Relaxed crystal structures

LiFeF4 (P2/c), relaxed in r2SCAN+U:
{"group": "P2/c", "cell": {"a": 5.562, "b": 5.532, "c": 5.374, "beta": 120.54}, "sites": [["Fe", "2e", 0, 0.1471, 0.25], ["Li", "2f", 0.5, 0.5967, 0.25], ["F", "4g", 0.2034, 0.1152, 0.6772], ["F", "4g", 0.2779, 0.372, 0.3205]]}

MgFeF6 (I4/mmm), relaxed in r2SCAN+U:
{"group": "I4/mmm", "cell": {"a": 5.382, "c": 7.662}, "sites": [["Mg", "2b", 0, 0, 0.5], ["Fe", "2a", 0, 0, 0], ["F", "8h", 0.2351, 0.2351, 0], ["F", "4e", 0, 0, 0.2506]]}

CsFeF5 (Immm), relaxed in r2SCAN+U:
{"group": "Immm", "cell": {"a": 4.055, "b": 6.764, "c": 8.528}, "sites": [["Cs", "2a", 0, 0, 0], ["Fe", "2c", 0.5, 0.5, 0], ["F", "2d", 0.5, 0, 0.5], ["F", "8l", 0, 0.1865, 0.3544]]}

LiFeF4 (Cmmm), relaxed in PBE0:
{"group": "Cmmm", "cell": {"a": 6.795, "b": 6.393, "c": 3.059}, "sites": [["Fe", "2a", 0, 0, 0], ["Li", "2c", 0.5, 0, 0.5], ["F", "4h", 0.1858, 0, 0.5], ["F", "4i", 0, 0.2933, 0]]}
